Relaxed structures: amorphous In0.5Y0.5O0.91N0.39 on 4H-SiC

The learned potential PET-MAD made the insulator by melting and quenching. DFT then relaxed each cell, the stacks only partly.

A periodic stack with two interfaces, and hydrogen caps where the channel is cut (C120H24In22N20O48Si120Y22), relaxed in r2SCAN:
376
Lattice="9.2284 5.328 0 -9.2284 5.328 0 0 0 47.6231" pbc="T T T"
Si -4.571 2.668 -0.002
Si 0.061 5.312 0.01
Si 3.098 5.34 0.028
Si -0.005 10.645 0.018
Si 1.519 2.607 0.058
Si 4.563 2.734 0.067
C -3.058 1.779 0.622
C -0.031 1.76 0.64
C 1.569 4.408 0.637
C -7.67 4.463 0.611
C -4.589 4.453 0.563
C -1.515 4.451 0.585
C -3.096 7.103 0.575
C 0.006 7.094 0.615
C 3.08 7.131 0.603
C -1.536 9.73 0.592
C 4.632 4.489 0.671
C -6.157 7.088 0.66
Si -3.071 1.776 2.5
Si -0.011 1.774 2.514
Si -7.683 4.448 2.5
Si -4.609 4.448 2.484
Si -1.537 4.443 2.488
Si 1.545 4.433 2.519
Si 4.619 4.455 2.526
Si -6.155 7.097 2.523
Si -3.078 7.102 2.49
Si -0.001 7.105 2.504
Si 3.079 7.112 2.501
Si -1.54 9.759 2.494
C -1.538 0.888 3.142
C 1.538 0.888 3.142
C -6.152 3.552 3.142
C -3.076 3.552 3.142
C 0 3.552 3.142
C 3.076 3.552 3.142
C 6.152 3.552 3.142
C -4.614 6.216 3.142
C -1.538 6.216 3.142
C 1.538 6.216 3.142
C 4.614 6.216 3.142
C 0 8.88 3.142
Si -1.538 0.888 5.036
Si 1.538 0.888 5.036
Si -6.152 3.552 5.036
Si -3.076 3.552 5.036
Si 0 3.552 5.036
Si 3.076 3.552 5.036
Si 6.152 3.552 5.036
Si -4.614 6.216 5.036
Si -1.538 6.216 5.036
Si 1.538 6.216 5.036
Si 4.614 6.216 5.036
Si 0 8.88 5.036
C -3.076 1.776 5.666
C 0 1.776 5.666
C 3.076 1.776 5.666
C -7.69 4.44 5.666
C -4.614 4.44 5.666
C -1.538 4.44 5.666
C 1.538 4.44 5.666
C 4.614 4.44 5.666
C 7.69 4.44 5.666
C -3.076 7.104 5.666
C 0 7.104 5.666
C 3.076 7.104 5.666
Si -3.076 1.776 7.554
Si 0 1.776 7.554
Si 3.076 1.776 7.554
Si -7.69 4.44 7.554
Si -4.614 4.44 7.554
Si -1.538 4.44 7.554
Si 1.538 4.44 7.554
Si 4.614 4.44 7.554
Si 7.69 4.44 7.554
Si -3.076 7.104 7.554
Si 0 7.104 7.554
Si 3.076 7.104 7.554
C 0 0 8.178
C -4.614 2.664 8.178
C -1.538 2.664 8.178
C 1.538 2.664 8.178
C 4.614 2.664 8.178
C -6.152 5.328 8.178
C -3.076 5.328 8.178
C 0 5.328 8.178
C 3.076 5.328 8.178
C 6.152 5.328 8.178
C -1.538 7.992 8.178
C 1.538 7.992 8.178
Si 0 0 10.071
Si -4.614 2.664 10.071
Si -1.538 2.664 10.071
Si 1.538 2.664 10.071
Si 4.614 2.664 10.071
Si -6.152 5.328 10.071
Si -3.076 5.328 10.071
Si 0 5.328 10.071
Si 3.076 5.328 10.071
Si 6.152 5.328 10.071
Si -1.538 7.992 10.071
Si 1.538 7.992 10.071
C -3.076 1.776 10.702
C 0 1.776 10.702
C 3.076 1.776 10.702
C -7.69 4.44 10.702
C -4.614 4.44 10.702
C -1.538 4.44 10.702
C 1.538 4.44 10.702
C 4.614 4.44 10.702
C 7.69 4.44 10.702
C -3.076 7.104 10.702
C 0 7.104 10.702
C 3.076 7.104 10.702
H -3.076 1.776 11.772
H 0 1.776 11.772
H 3.076 1.776 11.772
H -7.69 4.44 11.772
H -4.614 4.44 11.772
H -1.538 4.44 11.772
H 1.538 4.44 11.772
H 4.614 4.44 11.772
H 7.69 4.44 11.772
H -3.076 7.104 11.772
H 0 7.104 11.772
H 3.076 7.104 11.772
H -3.076 1.776 15.632
H 0 1.776 15.632
H 3.076 1.776 15.632
H -7.69 4.44 15.632
H -4.614 4.44 15.632
H -1.538 4.44 15.632
H 1.538 4.44 15.632
H 4.614 4.44 15.632
H 7.69 4.44 15.632
H -3.076 7.104 15.632
H 0 7.104 15.632
H 3.076 7.104 15.632
C -3.076 1.776 16.702
C 0 1.776 16.702
C 3.076 1.776 16.702
C -7.69 4.44 16.702
C -4.614 4.44 16.702
C -1.538 4.44 16.702
C 1.538 4.44 16.702
C 4.614 4.44 16.702
C 7.69 4.44 16.702
C -3.076 7.104 16.702
C 0 7.104 16.702
C 3.076 7.104 16.702
Si 0 0 17.333
Si -4.614 2.664 17.333
Si -1.538 2.664 17.333
Si 1.538 2.664 17.333
Si 4.614 2.664 17.333
Si -6.152 5.328 17.333
Si -3.076 5.328 17.333
Si 0 5.328 17.333
Si 3.076 5.328 17.333
Si 6.152 5.328 17.333
Si -1.538 7.992 17.333
Si 1.538 7.992 17.333
C 0 0 19.227
C -4.614 2.664 19.227
C -1.538 2.664 19.227
C 1.538 2.664 19.227
C 4.614 2.664 19.227
C -6.152 5.328 19.227
C -3.076 5.328 19.227
C 0 5.328 19.227
C 3.076 5.328 19.227
C 6.152 5.328 19.227
C -1.538 7.992 19.227
C 1.538 7.992 19.227
Si -3.076 1.776 19.85
Si 0 1.776 19.85
Si 3.076 1.776 19.85
Si -7.69 4.44 19.85
Si -4.614 4.44 19.85
Si -1.538 4.44 19.85
Si 1.538 4.44 19.85
Si 4.614 4.44 19.85
Si 7.69 4.44 19.85
Si -3.076 7.104 19.85
Si 0 7.104 19.85
Si 3.076 7.104 19.85
C -3.076 1.776 21.738
C 0 1.776 21.738
C 3.076 1.776 21.738
C -7.69 4.44 21.738
C -4.614 4.44 21.738
C -1.538 4.44 21.738
C 1.538 4.44 21.738
C 4.614 4.44 21.738
C 7.69 4.44 21.738
C -3.076 7.104 21.738
C 0 7.104 21.738
C 3.076 7.104 21.738
Si -1.538 0.888 22.369
Si 1.538 0.888 22.369
Si -6.152 3.552 22.369
Si -3.076 3.552 22.369
Si 0 3.552 22.369
Si 3.076 3.552 22.369
Si 6.152 3.552 22.369
Si -4.614 6.216 22.369
Si -1.538 6.216 22.369
Si 1.538 6.216 22.369
Si 4.614 6.216 22.369
Si 0 8.88 22.369
C -1.538 0.888 24.262
C 1.538 0.888 24.262
C -6.152 3.552 24.262
C -3.076 3.552 24.262
C 0 3.552 24.262
C 3.076 3.552 24.262
C 6.152 3.552 24.262
C -4.614 6.216 24.262
C -1.538 6.216 24.262
C 1.538 6.216 24.262
C 4.614 6.216 24.262
C 0 8.88 24.262
Si 0.002 1.781 24.891
Si 3.075 1.776 24.895
Si -4.617 4.438 24.898
Si -1.542 4.438 24.889
Si 1.539 4.443 24.881
Si 4.617 4.448 24.915
Si 7.691 4.44 24.927
Si -3.08 7.106 24.901
Si 0.004 7.11 24.908
Si 3.074 7.114 24.916
Si 6.147 7.097 24.924
Si 1.539 9.765 24.905
C 1.556 4.439 26.746
C 0.002 1.788 26.761
C -4.641 4.42 26.782
C -1.551 4.415 26.763
C 4.614 4.447 26.807
C -6.167 7.088 26.771
C -3.088 7.089 26.78
C 0.006 7.097 26.79
C 3.066 7.119 26.81
C 6.138 7.076 26.819
C -1.524 9.749 26.828
C 1.532 9.764 26.796
Si 0.014 0.037 27.404
Si -1.544 2.638 27.407
Si 1.536 2.696 27.433
Si 4.595 2.677 27.432
Si -6.165 5.323 27.407
Si -3.089 5.311 27.408
Si -0.015 5.314 27.385
Si 3.062 5.351 27.401
Si -4.609 2.664 27.489
Si -1.551 7.955 27.476
Si 1.52 8.014 27.522
Si 6.18 5.306 27.57
O 0.109 0.147 29.038
O -1.563 2.59 29.04
O 1.561 2.703 29.038
O 3.021 5.381 29.048
O -4.623 2.668 29.131
N 4.494 2.707 29.117
N -3.158 5.133 29.096
N 0.058 5.172 29.06
O -6.173 5.299 29.084
O -1.546 7.852 29.088
N 6.245 5.233 29.277
N 1.526 8.113 29.251
In -1.519 4.476 30.07
In -4.401 6.326 30.103
In 1.366 6.238 30.167
Y 4.43 4.415 30.317
Y -0.867 9.445 30.356
Y 1.557 1.164 30.475
Y -2.877 1.714 30.587
Y 3.108 8.86 30.555
O -5.604 5.949 31.721
O 4.271 7.09 31.749
O 1.026 9.877 31.656
O 7.546 5.58 31.841
N -1.728 3.457 31.859
N 1.271 5.789 32.251
O 3.893 3.886 32.427
N 1.122 2.101 32.541
In 0.241 3.971 32.648
Y 3.401 5.816 33.241
Y -0.131 0.455 33.321
In 0.134 7.355 33.348
Y 3.192 2.056 33.42
In -2.702 3.366 33.647
O -1.247 4.701 34.639
O -1.533 1.763 34.77
In -6.317 3.654 34.923
O -7.194 5.562 34.864
N -4.237 3.62 35.043
N 1.789 7.17 35.03
O 4.559 5.274 35.163
O 1.988 3.356 35.301
O -4.572 7.097 35.429
Y -2.901 5.516 36.008
Y -0.253 3.284 36.067
O -1.853 7.512 36.127
In 5.683 3.545 36.184
Y 5.81 6.931 36.251
Y 2.659 5.369 36.434
Y 2.609 1.618 36.551
In 0.143 7.239 36.66
O -2.234 3.287 37.165
N 0.514 5.216 37.287
N 6.472 5.024 37.546
O 0.842 2.211 37.799
O 4.004 3.336 37.795
N 3.831 6.874 37.788
O 0.679 8.778 37.981
O -3.181 5.719 38.199
O -6.158 5.707 38.389
Y -0.993 9.961 38.843
In 4.77 5.287 38.864
In -4.562 7.008 38.92
In 0.731 4.124 39.042
Y -2.839 3.822 39.148
Y 2.595 8.499 39.113
In 1.508 1.157 39.787
O -0.614 1.03 40.148
O -1.066 4.077 40.264
O -4.651 3.421 40.388
N 1.694 3.15 40.65
O 1.888 7.043 40.756
N -1.54 8.925 40.757
N -7.23 4.692 40.879
N 4.627 5.091 40.976
O -4.418 6.989 40.952
In 3.86 6.945 41.705
Y -0.546 2.584 41.843
In 3.497 3.315 41.809
In 0.339 9.156 41.835
Y -5.248 4.976 41.931
In 6.545 5.084 42.003
In 0.843 5.694 42.024
In -2.396 7.371 41.986
O -2.479 1.811 42.657
O -0.311 7.284 42.921
O -3.134 5.598 43.102
O -5.181 3.129 43.208
O 2.662 5.724 43.215
N -0.117 4.326 43.346
N -3.095 8.81 43.44
O -0.084 10.589 43.365
N 2.942 1.979 43.475
Y -2.991 3.273 44.455
In -1.065 5.966 44.601
Y -4.28 7.038 44.626
Y 1.896 4.052 44.708
In -7.751 6.084 44.718
In -1.612 9.695 44.831
Y 3.008 7.282 44.867
O -2.977 5.344 45.843
O -1.603 2.742 45.931
O -6.072 5.438 45.884
O -1.557 7.805 45.891
O 1.418 2.476 46.048
O -4.508 2.684 45.963
O 0.265 5.266 46.003
O 3.046 5.409 46.011
O 6.223 5.374 45.962
O 1.467 8.085 45.977
O -0.023 10.598 45.999
O 4.346 2.938 46.114
Si -6.13 5.348 47.547
Si -3.042 5.33 47.542
Si -1.536 2.669 47.551
Si 6.167 5.342 47.575
Si -1.537 7.943 47.576
Si 1.515 8.027 47.601

A periodic stack with two interfaces, and hydrogen caps where the channel is cut (C120H24In22N20O48Si120Y22), relaxed in r2SCAN:
376
Lattice="9.2284 5.328 0 -9.2284 5.328 0 0 0 47.2944" pbc="T T T"
Si -4.669 2.705 0.013
Si -1.553 2.683 -0.003
Si -3.071 5.341 0.015
Si 0.006 5.254 0.009
Si 1.553 8.083 0.026
Si -0.019 0.03 0.139
Si -6.152 5.155 0.058
C -6.148 7.038 0.518
C -3.068 7.136 0.546
C -3.103 1.791 0.57
C -0.02 1.815 0.645
C -1.553 4.446 0.645
C 1.548 4.396 0.622
C 7.656 4.422 0.637
C 4.579 4.473 0.562
C 0.033 7.083 0.564
C 3.052 7.133 0.644
C -4.579 4.444 0.69
C -7.713 4.461 0.748
Si -0.003 1.786 2.525
Si -4.607 4.444 2.546
Si -1.541 4.439 2.522
Si 1.542 4.428 2.507
Si 4.609 4.446 2.483
Si -6.15 7.085 2.481
Si -3.071 7.115 2.481
Si 0.009 7.102 2.493
Si 3.071 7.107 2.524
Si 6.143 7.108 2.497
Si -1.55 9.759 2.514
Si -7.692 4.444 2.576
C -1.538 0.888 3.142
C 1.538 0.888 3.142
C -6.152 3.552 3.142
C -3.076 3.552 3.142
C 0 3.552 3.142
C 3.076 3.552 3.142
C 6.152 3.552 3.142
C -4.614 6.216 3.142
C -1.538 6.216 3.142
C 1.538 6.216 3.142
C 4.614 6.216 3.142
C 0 8.88 3.142
Si -1.538 0.888 5.036
Si 1.538 0.888 5.036
Si -6.152 3.552 5.036
Si -3.076 3.552 5.036
Si 0 3.552 5.036
Si 3.076 3.552 5.036
Si 6.152 3.552 5.036
Si -4.614 6.216 5.036
Si -1.538 6.216 5.036
Si 1.538 6.216 5.036
Si 4.614 6.216 5.036
Si 0 8.88 5.036
C -3.076 1.776 5.666
C 0 1.776 5.666
C 3.076 1.776 5.666
C -7.69 4.44 5.666
C -4.614 4.44 5.666
C -1.538 4.44 5.666
C 1.538 4.44 5.666
C 4.614 4.44 5.666
C 7.69 4.44 5.666
C -3.076 7.104 5.666
C 0 7.104 5.666
C 3.076 7.104 5.666
Si -3.076 1.776 7.554
Si 0 1.776 7.554
Si 3.076 1.776 7.554
Si -7.69 4.44 7.554
Si -4.614 4.44 7.554
Si -1.538 4.44 7.554
Si 1.538 4.44 7.554
Si 4.614 4.44 7.554
Si 7.69 4.44 7.554
Si -3.076 7.104 7.554
Si 0 7.104 7.554
Si 3.076 7.104 7.554
C 0 0 8.178
C -4.614 2.664 8.178
C -1.538 2.664 8.178
C 1.538 2.664 8.178
C 4.614 2.664 8.178
C -6.152 5.328 8.178
C -3.076 5.328 8.178
C 0 5.328 8.178
C 3.076 5.328 8.178
C 6.152 5.328 8.178
C -1.538 7.992 8.178
C 1.538 7.992 8.178
Si 0 0 10.071
Si -4.614 2.664 10.071
Si -1.538 2.664 10.071
Si 1.538 2.664 10.071
Si 4.614 2.664 10.071
Si -6.152 5.328 10.071
Si -3.076 5.328 10.071
Si 0 5.328 10.071
Si 3.076 5.328 10.071
Si 6.152 5.328 10.071
Si -1.538 7.992 10.071
Si 1.538 7.992 10.071
C -3.076 1.776 10.702
C 0 1.776 10.702
C 3.076 1.776 10.702
C -7.69 4.44 10.702
C -4.614 4.44 10.702
C -1.538 4.44 10.702
C 1.538 4.44 10.702
C 4.614 4.44 10.702
C 7.69 4.44 10.702
C -3.076 7.104 10.702
C 0 7.104 10.702
C 3.076 7.104 10.702
H -3.076 1.776 11.772
H 0 1.776 11.772
H 3.076 1.776 11.772
H -7.69 4.44 11.772
H -4.614 4.44 11.772
H -1.538 4.44 11.772
H 1.538 4.44 11.772
H 4.614 4.44 11.772
H 7.69 4.44 11.772
H -3.076 7.104 11.772
H 0 7.104 11.772
H 3.076 7.104 11.772
H -3.076 1.776 15.632
H 0 1.776 15.632
H 3.076 1.776 15.632
H -7.69 4.44 15.632
H -4.614 4.44 15.632
H -1.538 4.44 15.632
H 1.538 4.44 15.632
H 4.614 4.44 15.632
H 7.69 4.44 15.632
H -3.076 7.104 15.632
H 0 7.104 15.632
H 3.076 7.104 15.632
C -3.076 1.776 16.702
C 0 1.776 16.702
C 3.076 1.776 16.702
C -7.69 4.44 16.702
C -4.614 4.44 16.702
C -1.538 4.44 16.702
C 1.538 4.44 16.702
C 4.614 4.44 16.702
C 7.69 4.44 16.702
C -3.076 7.104 16.702
C 0 7.104 16.702
C 3.076 7.104 16.702
Si 0 0 17.333
Si -4.614 2.664 17.333
Si -1.538 2.664 17.333
Si 1.538 2.664 17.333
Si 4.614 2.664 17.333
Si -6.152 5.328 17.333
Si -3.076 5.328 17.333
Si 0 5.328 17.333
Si 3.076 5.328 17.333
Si 6.152 5.328 17.333
Si -1.538 7.992 17.333
Si 1.538 7.992 17.333
C 0 0 19.227
C -4.614 2.664 19.227
C -1.538 2.664 19.227
C 1.538 2.664 19.227
C 4.614 2.664 19.227
C -6.152 5.328 19.227
C -3.076 5.328 19.227
C 0 5.328 19.227
C 3.076 5.328 19.227
C 6.152 5.328 19.227
C -1.538 7.992 19.227
C 1.538 7.992 19.227
Si -3.076 1.776 19.85
Si 0 1.776 19.85
Si 3.076 1.776 19.85
Si -7.69 4.44 19.85
Si -4.614 4.44 19.85
Si -1.538 4.44 19.85
Si 1.538 4.44 19.85
Si 4.614 4.44 19.85
Si 7.69 4.44 19.85
Si -3.076 7.104 19.85
Si 0 7.104 19.85
Si 3.076 7.104 19.85
C -3.076 1.776 21.738
C 0 1.776 21.738
C 3.076 1.776 21.738
C -7.69 4.44 21.738
C -4.614 4.44 21.738
C -1.538 4.44 21.738
C 1.538 4.44 21.738
C 4.614 4.44 21.738
C 7.69 4.44 21.738
C -3.076 7.104 21.738
C 0 7.104 21.738
C 3.076 7.104 21.738
Si -1.538 0.888 22.369
Si 1.538 0.888 22.369
Si -6.152 3.552 22.369
Si -3.076 3.552 22.369
Si 0 3.552 22.369
Si 3.076 3.552 22.369
Si 6.152 3.552 22.369
Si -4.614 6.216 22.369
Si -1.538 6.216 22.369
Si 1.538 6.216 22.369
Si 4.614 6.216 22.369
Si 0 8.88 22.369
C -1.538 0.888 24.262
C 1.538 0.888 24.262
C -6.152 3.552 24.262
C -3.076 3.552 24.262
C 0 3.552 24.262
C 3.076 3.552 24.262
C 6.152 3.552 24.262
C -4.614 6.216 24.262
C -1.538 6.216 24.262
C 1.538 6.216 24.262
C 4.614 6.216 24.262
C 0 8.88 24.262
Si -3.07 1.776 24.9
Si 0.004 1.778 24.896
Si -4.617 4.441 24.931
Si 1.54 4.433 24.894
Si 4.617 4.441 24.885
Si -7.693 4.453 24.911
Si -1.537 4.454 24.895
Si -6.16 7.094 24.906
Si -3.072 7.105 24.905
Si -0.004 7.104 24.906
Si 3.084 7.11 24.895
Si -1.534 9.761 24.91
C 4.616 4.43 26.748
C -3.033 1.763 26.777
C 0.016 1.787 26.763
C -4.62 4.425 26.845
C 1.56 4.413 26.773
C -7.702 4.456 26.801
C -1.525 4.482 26.765
C -6.176 7.064 26.784
C -3.085 7.104 26.788
C 0.006 7.093 26.802
C 3.103 7.11 26.78
C -1.538 9.735 26.797
Si 1.545 2.65 27.45
Si 4.574 2.649 27.387
Si -1.498 2.724 27.389
Si 0.048 5.31 27.421
Si 3.094 5.325 27.362
Si 6.156 5.31 27.403
Si 1.551 8.005 27.356
Si -0.032 0.051 27.475
Si -4.552 2.632 27.472
Si -6.166 5.32 27.527
Si -3.082 5.338 27.468
Si -1.547 7.964 27.486
O 4.433 2.633 28.976
O -1.391 2.865 28.975
O 6.134 5.244 29.03
O 3.083 5.355 28.989
O 1.589 8.041 28.998
O 1.564 2.633 29.106
O 0.198 5.252 29.057
N -0.115 0.154 29.173
O -6.223 5.277 29.191
N -3.088 5.391 29.176
N 4.853 7.839 29.197
N -1.617 7.897 29.249
In -0.01 8.915 30.034
In 3.154 7.197 30.122
In -1.407 5.961 30.191
Y -2.256 1.553 30.329
In -4.412 4.321 30.27
Y 5.685 3.487 30.357
Y 1.875 4.357 30.472
Y 1.366 0.977 30.581
O 1.66 6.493 31.247
O 3.819 4.191 31.487
O -0.432 1.821 31.824
O -5.65 3.438 31.82
O -2.915 3.351 31.836
O 6.569 5.191 31.842
O 0.442 9.687 31.904
O -0.852 5.709 32.139
N -3.349 7.49 32.453
O 1.273 4.046 32.83
N -6.814 6.318 32.783
In -4.764 6.145 32.914
Y -1.003 3.639 33.09
Y 5.009 4.398 33.207
Y 8.192 5.519 33.246
In 1.517 6.05 33.194
In -4.174 2.658 33.392
Y 2.023 9.428 33.368
Y -1.582 7.04 33.826
O 3.594 6.364 33.924
In 2.262 2.651 34.082
O 0.67 7.634 34.181
O -5.082 4.379 34.388
O -2.198 9.302 34.363
N -2.396 1.877 34.465
O -1.222 5.082 34.712
O 0.696 10.209 35.041
N 3.967 3.497 35.133
O 0.533 2.753 35.285
In 3.273 5.34 35.846
O -1.776 7.353 36.231
Y 6.152 3.792 36.294
Y 0.34 8.293 36.307
Y 0.216 1 36.534
In -3.02 2.19 36.47
In -5.211 4.009 36.54
In -0.307 4.449 36.496
O 1.531 6.035 36.669
O 5.034 5.652 37.006
O -1.054 9.975 37.354
N 2.178 8.904 37.606
N -4.371 5.3 38.008
Y -2.392 6.433 38.083
O 1.107 1.432 38.424
N -2.533 2.133 38.62
In 2.051 6.976 38.594
O -3.086 8.573 38.689
O -0.135 7.181 38.817
Y 5.42 5.497 39.17
Y -6.535 5.328 39.257
In -3.579 3.829 39.391
In -1.054 9.088 39.371
Y -0.525 1.777 39.828
N 3.223 5.761 39.961
O -2.421 5.5 40.194
O 0.601 10.165 40.229
O -5.629 7.185 40.326
O -5.337 3.676 40.55
O 0.332 3.674 40.588
O 7.093 5.602 40.606
Y 2.45 3.598 40.877
Y -0.353 5.887 41.13
In -3.615 7.045 41.103
O -1.527 7.974 41.216
Y 3.439 7.238 41.705
In 0.261 9.127 42.049
N 1.337 7.358 42.283
In 6.942 6.009 42.707
O 4.831 5.755 42.858
O -2.163 2.775 42.988
O 2.112 3.168 42.984
N -4.195 6.726 43.019
O -0.406 5.317 43.155
N 8.916 5.466 43.178
Y -0.016 3.396 44.073
Y -6.143 6.973 44.144
Y 0.797 6.731 44.489
In -2.856 7.187 44.505
In -3.271 3.49 44.573
In 4.465 4.709 44.629
In -0.209 10.001 45.102
N -1.164 7.973 45.439
N 4.558 2.758 45.469
O 1.484 2.447 45.593
O -1.561 2.73 45.648
N -5.054 3.09 45.603
N -6.191 4.07 45.646
O -3.09 5.346 45.647
O 6.187 5.403 45.592
O 2.843 5.54 45.614
N 1.783 8.596 45.596
O 0.057 5.061 45.688
Si 1.528 2.615 47.23
Si 4.592 2.695 47.204
Si 6.151 5.344 47.241
Si -1.478 7.986 47.191
Si 3.004 5.378 47.267
